Relaxed structures: YRh2NiSi2

In YRh2NiSi2, one Ni atom in 6 was replaced by Pt or Au. All runs used one cell of 36 atoms, in which the atoms and the lattice relaxed.

YRh2NiSi2 (Imma), relaxed in HSE06:
{"group": "Imma", "cell": {"a": 7.09, "b": 9.055, "c": 5.557}, "sites": [["Ni", "4c", 0.25, 0.25, 0.25], ["Rh", "8f", 0.2164, 0, 0.5], ["Si", "8h", 0, 0.0866, 0.1971], ["Y", "4e", 0, 0.25, 0.7129]]}

Pt substituting for Ni in YRh2NiSi2 (Imma), 1 in 6, relaxed in r2SCAN:
{"group": "C2/m", "cell": {"a": 18.146, "b": 9.167, "c": 7.142, "beta": 113.16}, "sites": [["Ni", "2a", 0, 0, 0], ["Ni", "4i", 0.168, 0.5, 0.1685], ["Ni", "4i", 0.1691, 0.5, 0.667], ["Pt", "2c", 0, 0, 0.5], ["Rh", "8j", 0.0837, 0.2581, 0.5506], ["Rh", "8j", 0.084, 0.2511, 0.1183], ["Rh", "8j", 0.25, 0.2505, 0.7837], ["Si", "8j", 0.018, 0.1729, 0.7728], ["Si", "8j", 0.1504, 0.3404, 0.9009], ["Si", "8j", 0.1853, 0.3378, 0.4348], ["Y", "4i", 0.0122, 0.5, 0.2627], ["Y", "4i", 0.1541, 0, 0.4034], ["Y", "4i", 0.1776, 0, 0.9281]]}

Pt substituting for Ni in YRh2NiSi2 (Imma), 1 in 6, relaxed in PBEsol:
{"group": "C2/m", "cell": {"a": 18.034, "b": 9.119, "c": 7.131, "beta": 113.27}, "sites": [["Ni", "2a", 0, 0, 0], ["Ni", "4i", 0.168, 0.5, 0.1686], ["Ni", "4i", 0.169, 0.5, 0.6672], ["Pt", "2c", 0, 0, 0.5], ["Rh", "8j", 0.0837, 0.2575, 0.5504], ["Rh", "8j", 0.0841, 0.2512, 0.1185], ["Rh", "8j", 0.25, 0.2495, 0.2161], ["Si", "8j", 0.0181, 0.1723, 0.7731], ["Si", "8j", 0.1503, 0.3408, 0.9007], ["Si", "8j", 0.1854, 0.3383, 0.435], ["Y", "4i", 0.0118, 0.5, 0.2624], ["Y", "4i", 0.1545, 0, 0.4033], ["Y", "4i", 0.1773, 0, 0.9273]]}

Pt substituting for Ni in YRh2NiSi2 (Imma), 1 in 6, relaxed in HSE06:
{"group": "C2/m", "cell": {"a": 18.114, "b": 9.151, "c": 7.105, "beta": 113.05}, "sites": [["Ni", "2d", 0, 0.5, 0.5], ["Ni", "4i", 0.1681, 0, 0.668], ["Ni", "4i", 0.1689, 0, 0.171], ["Pt", "2b", 0, 0.5, 0], ["Rh", "8j", 0.0837, 0.242, 0.1174], ["Rh", "8j", 0.0839, 0.2489, 0.5498], ["Rh", "8j", 0.25, 0.2508, 0.784], ["Si", "8j", 0.018, 0.3262, 0.7636], ["Si", "8j", 0.1504, 0.1609, 0.9001], ["Si", "8j", 0.1854, 0.1633, 0.4361], ["Y", "4i", 0.0126, 0, 0.2623], ["Y", "4i", 0.1535, 0.5, 0.4047], ["Y", "4i", 0.1779, 0.5, 0.9285]]}

Au substituting for Ni in YRh2NiSi2 (Imma), 1 in 6, relaxed in r2SCAN:
{"group": "C2/m", "cell": {"a": 18.157, "b": 9.197, "c": 7.148, "beta": 113.02}, "sites": [["Au", "2c", 0, 0, 0.5], ["Ni", "2a", 0, 0, 0], ["Ni", "4i", 0.169, 0.5, 0.1712], ["Ni", "4i", 0.1694, 0.5, 0.6674], ["Rh", "8j", 0.0837, 0.2569, 0.5511], ["Rh", "8j", 0.0844, 0.2529, 0.1209], ["Rh", "8j", 0.25, 0.2504, 0.7839], ["Si", "8j", 0.019, 0.177, 0.7778], ["Si", "8j", 0.1506, 0.3412, 0.9013], ["Si", "8j", 0.1856, 0.3373, 0.4361], ["Y", "4i", 0.0129, 0.5, 0.2646], ["Y", "4i", 0.1558, 0, 0.4002], ["Y", "4i", 0.1785, 0, 0.9287]]}

Au substituting for Ni in YRh2NiSi2 (Imma), 1 in 6, relaxed in PBEsol:
{"group": "C2/m", "cell": {"a": 18.042, "b": 9.148, "c": 7.136, "beta": 113.14}, "sites": [["Au", "2c", 0, 0, 0.5], ["Ni", "2a", 0, 0, 0], ["Ni", "4i", 0.169, 0.5, 0.171], ["Ni", "4i", 0.1692, 0.5, 0.6676], ["Rh", "8j", 0.0837, 0.2565, 0.5506], ["Rh", "8j", 0.0844, 0.2529, 0.1209], ["Rh", "8j", 0.25, 0.2495, 0.2158], ["Si", "8j", 0.0191, 0.1763, 0.7779], ["Si", "8j", 0.1505, 0.3416, 0.9012], ["Si", "8j", 0.1857, 0.338, 0.4362], ["Y", "4i", 0.0124, 0.5, 0.264], ["Y", "4i", 0.156, 0, 0.3998], ["Y", "4i", 0.1781, 0, 0.9279]]}

Au substituting for Ni in YRh2NiSi2 (Imma), 1 in 6, relaxed in HSE06:
{"group": "C2/m", "cell": {"a": 18.137, "b": 9.182, "c": 7.109, "beta": 112.96}, "sites": [["Au", "2c", 0, 0, 0.5], ["Ni", "2a", 0, 0, 0], ["Ni", "4i", 0.1688, 0.5, 0.1709], ["Ni", "4i", 0.169, 0.5, 0.6671], ["Rh", "8j", 0.0837, 0.2565, 0.5504], ["Rh", "8j", 0.0843, 0.2529, 0.121], ["Rh", "8j", 0.25, 0.2494, 0.2157], ["Si", "8j", 0.019, 0.178, 0.7778], ["Si", "8j", 0.1505, 0.3398, 0.9011], ["Si", "8j", 0.1856, 0.3363, 0.4361], ["Y", "4i", 0.0135, 0.5, 0.2652], ["Y", "4i", 0.1551, 0, 0.3989], ["Y", "4i", 0.1791, 0, 0.928]]}
